Relaxed surfaces of Cs2Ba4CuZn4Si25Ge4 (I-4)

Miller indices refer to the conventional cell with roughly a = 10.7 Å, c = 15.2 Å. A slab's termination, or an adsorbate's site, needn't be the most stable one. Unless it was free, the lattice is the bulk crystal's, which may come from another functional.

A (101) slab (8 Ba, 4 Cs, 2 Cu, 8 Ge, 50 Si and 8 Zn atoms), relaxed in r2SCAN with the first 39 atoms held:
80
Lattice="10.6914 0 0 -5.3457 9.2748 0 0 0 32.709" pbc="T T F"
Zn 7.422 1.892 12.448
Si 3.253 1.869 12.492
Si 5.366 5.545 12.475
Ba -2.585 7.756 12.521
Ba 2.585 7.75 12.529
Si 5.338 0.69 12.572
Si 3.284 4.271 12.584
Si 7.404 4.301 12.58
Si 0 0 13.598
Ge 0.005 6.154 13.851
Si 1.984 1.161 14.41
Si 8.708 1.155 14.42
Si 5.352 6.973 14.402
Si -2.056 5.007 14.607
Si 2.035 4.987 14.597
Si 0.008 8.54 14.592
Si -1.233 3.008 15.745
Si 1.233 3.032 15.711
Si -3.364 6.672 15.744
Si 2.092 8.86 15.73
Cs 5.346 3.097 15.782
Zn 3.315 6.669 15.76
Zn -2.077 8.826 15.766
Ba 5.351 9.205 16.927
Si 3.288 0.484 17.991
Si 7.407 0.478 17.961
Si 2.056 2.631 17.976
Si 8.656 2.615 17.961
Cs 0 6.194 17.966
Si 4.11 6.211 17.989
Si 6.582 6.22 17.975
Si 5.325 0.803 19.198
Si 3.364 4.261 19.163
Zn 7.376 4.275 19.154
Ge -0.005 2.304 19.31
Ge -3.34 8.161 19.348
Ge 3.34 8.155 19.356
Si 5.34 3.098 19.897
Cu 0 0.016 20.151
Ba 0.001 6.211 8.197
Cs 5.326 2.975 9.308
Si 2.112 8.765 9.311
Si -1.145 3.098 9.419
Si 1.156 3.134 9.377
Si -3.231 6.728 9.391
Si 3.279 6.739 9.397
Si -2.083 8.733 9.355
Si 8.74 1.117 10.426
Zn 2.018 1.177 10.413
Si 5.357 6.992 10.482
Ge -2.012 5.042 10.597
Ge 2.018 5.071 10.576
Ge 0.024 8.454 10.555
Si 0.017 -0.001 11.174
Cu 0.001 6.157 11.428
Ba -0.006 3.108 12.519
Ba 5.325 6.171 21.08
Ba 2.632 1.624 21.196
Ba 8.08 1.581 21.188
Zn 2.081 5.001 21.201
Si 0.011 8.663 21.224
Si -0.013 3.817 21.28
Si -2.1 4.976 21.253
Si -2.049 7.382 21.306
Si 2.033 7.403 21.279
Si 5.356 3.094 22.434
Ge -5.321 9.274 22.581
Si 5.443 0.81 23.187
Si 3.35 4.214 23.215
Si 7.326 4.267 23.202
Si 0.107 2.389 23.268
Si -3.301 8.053 23.304
Si 3.237 8.139 23.287
Si 6.384 6.158 24.15
Si 4.126 6.161 24.234
Zn 3.257 0.6 24.298
Zn 8.559 2.445 24.285
Si 7.325 0.421 24.523
Si 2.084 2.662 24.465
Cs 0.092 6.142 24.524

A (101) slab (8 Ba, 4 Cs, 2 Cu, 8 Ge, 50 Si and 8 Zn atoms), relaxed in r2SCAN with the first 40 atoms held:
80
Lattice="10.6914 0 0 -5.3457 9.2748 0 0 0 32.82" pbc="T T F"
Si 0 0 12.564
Ge 0.005 6.154 12.817
Si 1.984 1.161 13.376
Si 8.708 1.155 13.386
Si 5.352 6.973 13.369
Si -2.056 5.007 13.574
Si 2.035 4.987 13.563
Si 0.008 8.54 13.558
Si -1.233 3.008 14.711
Si 1.233 3.032 14.677
Cs 5.346 3.097 14.748
Si -3.364 6.672 14.71
Zn 3.315 6.669 14.726
Zn -2.077 8.826 14.732
Si 2.092 8.86 14.696
Ba 5.351 9.205 15.893
Si 7.407 0.478 16.927
Si 2.056 2.631 16.942
Si 8.656 2.615 16.927
Cs 0 6.194 16.933
Si 6.582 6.22 16.942
Si 3.288 0.484 16.957
Si 4.11 6.211 16.955
Si 3.364 4.261 18.129
Zn 7.376 4.275 18.121
Si 5.325 0.803 18.164
Ge -0.005 2.304 18.277
Ge -3.34 8.161 18.314
Ge 3.34 8.155 18.323
Si 5.34 3.098 18.863
Cu 0 0.016 19.117
Ba 5.341 6.225 20.118
Ba 2.585 1.588 20.232
Ba 8.106 1.594 20.224
Si -2.092 4.982 20.195
Zn 2.077 5.004 20.151
Si 0.021 8.657 20.179
Si -0.008 3.803 20.275
Si -2.061 7.383 20.287
Si 2.058 7.413 20.283
Cs 5.333 2.963 8.174
Si -1.158 3.122 8.382
Si 1.119 3.146 8.387
Si -3.219 6.726 8.423
Si 3.266 6.775 8.435
Si -2.124 8.706 8.416
Si 2.139 8.764 8.362
Si 8.754 1.142 9.418
Zn 2.019 1.205 9.395
Ge 0.023 8.376 9.433
Ge 1.988 5.089 9.494
Si 5.365 6.998 9.471
Ge -2.023 5.025 9.552
Si 0.032 0.007 10.138
Cu -0.014 6.138 10.357
Si 3.259 1.878 11.45
Zn 7.403 1.882 11.412
Si 5.327 0.653 11.479
Ba -0.022 3.117 11.509
Si 3.276 4.281 11.514
Si 7.381 4.288 11.541
Si 5.353 5.54 11.451
Ba -2.59 7.739 11.579
Ba 2.582 7.741 11.556
Si 5.357 3.097 21.303
Ge 0.013 0.008 21.559
Si 5.42 0.813 22.133
Si 7.31 4.281 22.139
Si 3.345 4.22 22.17
Si 0.09 2.382 22.319
Si -3.317 8.061 22.296
Si 3.25 8.181 22.32
Zn 3.195 0.658 23.234
Si 6.41 6.151 23.216
Zn 8.553 2.434 23.264
Si 4.118 6.158 23.265
Cs 0.102 6.127 23.418
Si 7.246 0.409 23.594
Si 2.067 2.777 23.597
Ba 5.207 3.057 24.59

A (001) slab (8 Ba, 4 Cs, 2 Cu, 8 Ge, 50 Si and 8 Zn atoms), relaxed in r2SCAN with the first 34 atoms held:
80
Lattice="10.6914 0 0 0 10.6914 0 0 0 31.5927" pbc="T T F"
Si 3.284 3.29 12.891
Si 7.404 3.311 12.869
Si 3.288 7.381 12.869
Si 7.407 7.401 12.891
Ge 8.686 5.341 13.392
Ge 2.005 5.351 13.392
Ba 10.686 2.761 13.935
Ba 0.005 7.931 13.935
Si 1.984 0.006 14.379
Si 8.708 10.686 14.379
Si 3.253 1.981 14.907
Zn 7.422 2.03 14.913
Zn 3.269 8.661 14.913
Si 7.438 8.71 14.907
Si 0 0 15.796
Si 5.338 1.236 15.823
Cs 5.346 5.346 15.796
Si 9.456 5.338 15.769
Si 1.236 5.354 15.769
Si 5.354 9.456 15.823
Zn 2.03 3.269 16.68
Si 8.71 3.253 16.686
Si 1.981 7.438 16.686
Zn 8.661 7.422 16.68
Si 10.686 1.984 17.213
Si 0.006 8.708 17.213
Ba 2.761 0.005 17.658
Ba 7.931 10.686 17.658
Ge 5.341 2.005 18.2
Ge 5.351 8.686 18.2
Si 3.311 3.288 18.724
Si 7.401 3.284 18.702
Si 3.29 7.407 18.702
Si 7.381 7.404 18.724
Si 6.515 0.023 8.237
Si 4.176 10.668 8.237
Cs 0 0 8.378
Zn 3.57 1.887 9.449
Zn 7.121 8.805 9.449
Si 6.859 1.86 9.545
Si 3.832 8.831 9.545
Si 5.31 3.545 9.597
Si 5.382 7.146 9.597
Ba 8.145 5.316 9.934
Ba 2.547 5.376 9.934
Ge 10.676 3.339 10.522
Ge 0.016 7.352 10.522
Si 1.96 2.086 11.214
Si 8.636 2.067 11.153
Si 2.056 8.624 11.153
Si 8.731 8.606 11.214
Si 5.366 4.118 11.918
Si 5.326 6.573 11.918
Cu 0 5.346 11.951
Si 1.228 0.011 12.115
Si 9.463 10.681 12.115
Cs 5.346 0 12.309
Cs 0 5.346 19.277
Si 10.678 1.227 19.488
Si 0.014 9.465 19.488
Cu 5.346 0 19.605
Si 4.141 5.332 19.636
Si 6.551 5.36 19.636
Si 8.598 1.966 20.359
Si 2.056 2.059 20.441
Si 8.635 8.633 20.441
Si 2.093 8.726 20.359
Ge 3.335 0.013 20.961
Ge 7.356 10.678 20.961
Ba 5.301 2.432 21.725
Ba 5.391 8.26 21.725
Si 3.592 5.332 21.981
Si 7.1 5.359 21.981
Si 1.875 3.719 22.118
Si 8.816 6.973 22.118
Zn 8.733 3.506 22.168
Zn 1.958 7.186 22.168
Si 10.68 4.194 23.238
Si 0.011 6.497 23.238
Si 5.346 5.346 23.536

A (110) slab (8 Ba, 4 Cs, 2 Cu, 8 Ge, 50 Si and 8 Zn atoms), relaxed in r2SCAN with the first 36 atoms held:
80
Lattice="10.705 0 0 -0.0272 10.705 0 0 0 31.4928" pbc="T T F"
Zn 2.067 3.323 12.918
Si 8.581 3.37 12.937
Si 8.583 7.345 12.895
Si 2.117 7.355 12.908
Cs 0 0 13.794
Si 4.113 0.009 13.79
Si 6.588 0.018 13.778
Si 10.676 4.117 13.811
Si 5.339 5.352 13.794
Si 10.679 6.592 13.798
Si 3.355 2.103 14.694
Si 7.329 2.115 14.651
Si 3.328 8.569 14.681
Zn 7.36 8.629 14.67
Si 5.349 3.356 15.193
Si 5.323 7.344 15.201
Ba 2.64 5.283 15.743
Ba 8.033 5.417 15.75
Ge 10.674 3.373 16.153
Ge 0.009 7.337 16.16
Si 2.037 2.081 16.695
Si 8.651 2.055 16.705
Si 2.034 8.626 16.689
Si 8.649 8.632 16.706
Zn 5.346 4.109 17.542
Si 5.344 6.618 17.496
Cs 5.353 0 17.574
Cu -0.014 5.352 17.574
Zn 1.217 10.701 17.607
Si 9.413 10.696 17.653
Si 3.279 7.401 18.443
Si 7.406 7.387 18.442
Si 3.263 3.31 18.454
Si 7.423 3.296 18.46
Ge 8.707 5.324 18.989
Ge 1.966 5.375 18.996
Ba 2.78 0.176 8.095
Ge 5.373 8.81 8.622
Ge 5.539 1.991 8.688
Si 3.455 3.24 9.146
Si 3.496 7.414 9.231
Si 7.394 3.252 9.314
Si 7.222 7.508 9.268
Cs 10.675 5.311 9.867
Cu 5.349 0.033 9.976
Zn 6.601 5.358 10.02
Si 0.04 1.184 10.061
Si 4.097 5.316 10.126
Zn -0.019 9.516 10.305
Si 2.078 2.054 10.848
Si 2.136 8.573 10.826
Si 8.685 2.01 10.902
Si 8.52 8.669 10.854
Ge 7.325 0.044 11.356
Ge 3.305 10.673 11.375
Ba 5.263 2.645 11.937
Ba 5.376 8.101 11.977
Si 7.336 5.342 12.392
Si 3.349 5.363 12.397
Ba 0.063 2.662 19.323
Ba 10.665 8 19.339
Si 1.986 0.038 20.018
Si 8.716 10.689 19.978
Si 7.511 1.978 20.449
Si 3.264 2.003 20.481
Zn 7.452 8.632 20.496
Si 3.174 8.757 20.515
Si 5.349 1.066 20.975
Si 5.33 9.538 21.047
Cs 5.36 5.43 21.245
Si 1.259 5.449 21.34
Si 0.021 0.011 21.448
Si 9.499 5.359 21.358
Si 8.895 3.15 22.044
Zn 1.898 3.251 22.074
Si 2.043 7.491 22.21
Si 8.733 7.404 22.256
Si 0.007 8.542 22.44
Si 10.692 1.96 22.813
Ba 7.878 10.443 23.182
